Relaxed surfaces of HgCd3Te4 (P-43m)

Miller indices refer to the conventional cell with roughly a = 6.5 Å. A slab's termination, or an adsorbate's site, needn't be the most stable one. Unless it was free, the lattice is the bulk crystal's, which may come from another functional.

A (310) slab (15 Cd, 5 Hg and 20 Te atoms), relaxed in r2SCAN+rVV10 with the first 24 atoms held:
40
Lattice="6.5193 0 0 0 20.6158 0 0 0 27.7803" pbc="T T F"
Te 1.634 3.095 11.308
Hg 0 8.246 11.313
Te 1.634 13.398 11.318
Cd 0 18.554 11.313
Cd 3.26 5.154 12.344
Te 4.885 10.313 12.347
Cd 3.26 15.462 12.344
Te 4.885 20.611 12.341
Hg 0 2.062 13.375
Te 1.634 7.213 13.38
Cd 0 12.369 13.375
Te 1.634 17.526 13.37
Te 4.885 4.128 14.408
Cd 3.26 9.277 14.406
Te 4.885 14.426 14.403
Cd 3.26 19.585 14.406
Te 1.634 1.028 15.442
Cd 0 6.185 15.436
Te 1.634 11.341 15.431
Hg 0 16.493 15.436
Cd 3.26 3.092 16.467
Te 4.885 8.241 16.464
Cd 3.26 13.4 16.467
Te 4.885 18.559 16.47
Te 4.571 2.248 8.145
Hg 6.424 0.429 8.561
Te 1.778 19.308 9.189
Cd 5.935 3.993 9.882
Te 4.711 6.394 10.132
Te 4.479 16.892 10.146
Cd 3.168 0.915 10.282
Hg 6.337 15.095 10.564
Cd 3.061 6.531 17.163
Cd 6.428 0.118 17.503
Te 1.211 4.744 17.629
Te 1.448 15.22 17.643
Cd 2.667 17.626 17.887
Te 5.014 2.314 18.596
Cd 3.142 0.536 19.12
Te 1.284 19.352 19.625
